Relaxed crystal structures

RbBiZnTe3 (Cmcm), relaxed in r2SCAN+rVV10:
{"group": "Cmcm", "cell": {"a": 4.448, "b": 15.827, "c": 11.756}, "sites": [["Rb", "4c", 0, 0.2562, 0.25], ["Bi", "4a", 0, 0, 0], ["Zn", "4c", 0, 0.5444, 0.25], ["Te", "4c", 0, 0.9399, 0.25], ["Te", "8f", 0, 0.3676, 0.5581]]}

CsLaZnTe3 (Cmcm), relaxed in r2SCAN+rVV10:
{"group": "Cmcm", "cell": {"a": 4.548, "b": 16.606, "c": 12.139}, "sites": [["Cs", "4c", 0, 0.2582, 0.25], ["La", "4a", 0, 0, 0], ["Zn", "4c", 0, 0.5414, 0.25], ["Te", "4c", 0, 0.9426, 0.25], ["Te", "8f", 0, 0.3723, 0.5671]]}

Rb6Zn2Te7 (Cmmm), relaxed in r2SCAN+rVV10:
{"group": "Cmmm", "cell": {"a": 9.885, "b": 10.698, "c": 11.431}, "sites": [["Rb", "4g", 0.3053, 0, 0], ["Rb", "8n", 0, 0.2821, 0.3113], ["Zn", "4k", 0, 0, 0.1548], ["Te", "2d", 0, 0, 0.5], ["Te", "4i", 0, 0.1922, 0], ["Te", "8o", 0.2109, 0, 0.3053]]}

Cs2Zn2Te5 (C2/m), relaxed in r2SCAN+rVV10:
{"group": "C2/m", "cell": {"a": 15.182, "b": 4.274, "c": 10.859, "beta": 114.03}, "sites": [["Cs", "4i", 0.3989, 0, 0.2482], ["Zn", "4i", 0.3123, 0, 0.6194], ["Te", "2a", 0, 0, 0], ["Te", "4i", 0.1215, 0, 0.4615], ["Te", "4i", 0.3463, 0, 0.8769]]}

Rb2Sr2Zn2Te7 (C2/m), relaxed in r2SCAN+rVV10:
{"group": "C2/m", "cell": {"a": 26.167, "b": 4.41, "c": 8.008, "beta": 95.25}, "sites": [["Rb", "4i", 0.078, 0, 0.4014], ["Sr", "4i", 0.2533, 0, 0.7515], ["Zn", "4i", 0.6381, 0, 0.8587], ["Te", "2a", 0, 0, 0], ["Te", "4i", 0.5376, 0, 0.7789], ["Te", "4i", 0.167, 0, 0.0416], ["Te", "4i", 0.6776, 0, 0.5673]]}

Cs2Ca2Zn2Te7 (C2/m), relaxed in r2SCAN+rVV10:
{"group": "C2/m", "cell": {"a": 26.462, "b": 4.356, "c": 7.93, "beta": 94.25}, "sites": [["Cs", "4i", 0.0797, 0, 0.4055], ["Ca", "4i", 0.2525, 0, 0.7512], ["Zn", "4i", 0.6428, 0, 0.8649], ["Te", "2a", 0, 0, 0], ["Te", "4i", 0.5434, 0, 0.7878], ["Te", "4i", 0.1734, 0, 0.0479], ["Te", "4i", 0.6852, 0, 0.575]]}

Rb2ZnTe4 (Cmcm), relaxed in r2SCAN+rVV10:
{"group": "Cmcm", "cell": {"a": 4.317, "b": 13.991, "c": 16.602}, "sites": [["Rb", "8f", 0, 0.695, 0.0963], ["Zn", "4c", 0, 0.5124, 0.25], ["Te", "4a", 0, 0, 0], ["Te", "4c", 0, 0.1198, 0.25], ["Te", "8f", 0, 0.4121, 0.1094]]}

Rb2Li4Zn2Te7 (P2/m), relaxed in r2SCAN+rVV10:
{"group": "P2/m", "cell": {"a": 13.1, "b": 4.371, "c": 7.938, "beta": 100.68}, "sites": [["Rb", "2m", 0.1618, 0, 0.431], ["Li", "2m", 0.4406, 0, 0.8155], ["Li", "2n", 0.4174, 0.5, 0.3108], ["Zn", "2n", 0.2778, 0.5, 0.9023], ["Te", "1a", 0, 0, 0], ["Te", "2n", 0.0747, 0.5, 0.786], ["Te", "2m", 0.337, 0, 0.0978], ["Te", "2n", 0.3691, 0.5, 0.6316]]}

Rb3Li2Zn2Te7 (C2/m), relaxed in r2SCAN+rVV10:
{"group": "C2/m", "cell": {"a": 14.491, "b": 4.375, "c": 14.321, "beta": 100.56}, "sites": [["Rb", "4i", 0.3539, 0, 0.1741], ["Rb", "2d", 0, 0.5, 0.5], ["Li", "4i", 0.2103, 0, 0.4295], ["Zn", "4i", 0.6309, 0, 0.2667], ["Te", "2a", 0, 0, 0], ["Te", "4i", 0.6372, 0, 0.0821], ["Te", "4i", 0.0408, 0, 0.3062], ["Te", "4i", 0.7997, 0, 0.3753]]}

Cs2Zn2Te5 (C2/m), relaxed in PBEsol:
{"group": "C2/m", "cell": {"a": 20.107, "b": 4.285, "c": 8.021, "beta": 111.32}, "sites": [["Cs", "4i", 0.1193, 0, 0.4986], ["Zn", "4i", 0.6864, 0, -0.0033], ["Te", "2a", 0, 0, 0], ["Te", "4i", 0.5481, 0, 0.8059], ["Te", "4i", 0.2294, 0, 0.2019]]}

Rb2Li4Zn2Te7 (C2/m), relaxed in r2SCAN+rVV10:
{"group": "C2/m", "cell": {"a": 26.035, "b": 4.38, "c": 7.935, "beta": 96.05}, "sites": [["Rb", "4i", 0.0777, 0, 0.6512], ["Li", "4i", 0.2155, 0, 0.4137], ["Li", "4i", 0.7148, 0, 0.889], ["Zn", "4i", 0.6422, 0, 0.2307], ["Te", "2a", 0, 0, 0], ["Te", "4i", 0.5409, 0, 0.2442], ["Te", "4i", 0.1745, 0, 0.0677], ["Te", "4i", 0.678, 0, 0.5554]]}

Cs3Cu2Zn2Te7 (C2/m), relaxed in r2SCAN+rVV10:
{"group": "C2/m", "cell": {"a": 15.198, "b": 4.261, "c": 14.665, "beta": 103.77}, "sites": [["Cs", "4i", 0.3623, 0, 0.1755], ["Cs", "2d", 0, 0.5, 0.5], ["Cu", "4i", 0.2249, 0, 0.4451], ["Zn", "4i", 0.6331, 0, 0.2606], ["Te", "2a", 0, 0, 0], ["Te", "4i", 0.6388, 0, 0.0827], ["Te", "4i", 0.0598, 0, 0.3154], ["Te", "4i", 0.7955, 0, 0.384]]}
